Relaxed surfaces of CuInO2 (R-3m)

Miller indices refer to the conventional cell with roughly a = 3.3 Å, c = 17.4 Å. A slab's termination, or an adsorbate's site, needn't be the most stable one. Unless it was free, the lattice is the bulk crystal's, which may come from another functional.

A (01-12) slab (6 Cu, 6 In and 12 O atoms), relaxed in r2SCAN+rVV10+U:
24
Lattice="3.2846 0 0 0 6.1077 0 0 0 29.0026" pbc="T T F"
O 0 2.627 7.204
In 1.642 1.502 7.813
Cu 0 4.37 7.797
O 0 0.066 8.235
O 1.642 1.69 9.949
In 0 0.364 10.426
Cu 1.642 3.43 10.536
O 1.642 5.197 11.024
O 0 0.83 12.566
Cu 0 2.591 13.107
In 1.642 5.653 13.158
O 0 4.333 13.708
O 1.642 6.042 15.295
In 0 4.721 15.844
Cu 1.642 1.676 15.895
O 1.642 3.436 16.437
O 0 5.177 17.979
Cu 0 0.837 18.466
In 1.642 3.903 18.577
O 0 2.577 19.054
O 1.642 4.2 20.768
In 0 2.764 21.19
Cu 1.642 6.004 21.205
O 1.642 1.639 21.799
